Relaxed crystal structures

Ta3Co2Ni4Ga3 (I4/mmm), relaxed in r2SCAN:
{"group": "I4/mmm", "cell": {"a": 4.224, "c": 17.504}, "sites": [["Ta", "2a", 0, 0, 0], ["Ta", "4e", 0, 0, 0.3333], ["Ga", "2b", 0, 0, 0.5], ["Ga", "4e", 0, 0, 0.1659], ["Co", "4d", 0, 0.5, 0.25], ["Ni", "8g", 0, 0.5, 0.0837]]}

Ta3Co2Ni4Ga3 (I4/mmm), no spin, relaxed in r2SCAN:
{"group": "I4/mmm", "cell": {"a": 4.118, "c": 18.244}, "sites": [["Ta", "2a", 0, 0, 0], ["Ta", "4e", 0, 0, 0.3321], ["Ga", "2b", 0, 0, 0.5], ["Ga", "4e", 0, 0, 0.1661], ["Co", "4d", 0, 0.5, 0.25], ["Ni", "8g", 0, 0.5, 0.0845]]}

Ta3Ni4Rh2Ga3 (I4/mmm), relaxed in r2SCAN:
{"group": "I4/mmm", "cell": {"a": 4.058, "c": 19.759}, "sites": [["Ta", "2a", 0, 0, 0], ["Ta", "4e", 0, 0, 0.3402], ["Ga", "2b", 0, 0, 0.5], ["Ga", "4e", 0, 0, 0.157], ["Rh", "4d", 0, 0.5, 0.25], ["Ni", "8g", 0, 0.5, 0.0796]]}

Ni2TaGa (I4/mmm), no spin, relaxed in r2SCAN:
{"group": "I4/mmm", "cell": {"a": 4.253, "c": 11.585}, "sites": [["Ta", "4e", 0, 0, 0.1303], ["Ga", "4e", 0, 0, 0.3771], ["Ni", "4c", 0, 0.5, 0], ["Ni", "4d", 0, 0.5, 0.25]]}

Ta2CoNi2 (I4/mmm), relaxed in r2SCAN:
{"group": "I4/mmm", "cell": {"a": 3.122, "c": 13.887}, "sites": [["Co", "2a", 0, 0, 0], ["Ta", "4e", 0, 0, 0.391], ["Ni", "4e", 0, 0, 0.2028]]}

Ta3Ni4Ru2Ga3 (I4/mmm), relaxed in r2SCAN:
{"group": "I4/mmm", "cell": {"a": 4.219, "c": 18.304}, "sites": [["Ta", "2a", 0, 0, 0], ["Ta", "4e", 0, 0, 0.337], ["Ga", "2b", 0, 0, 0.5], ["Ga", "4e", 0, 0, 0.1595], ["Ru", "4d", 0, 0.5, 0.25], ["Ni", "8g", 0, 0.5, 0.0808]]}
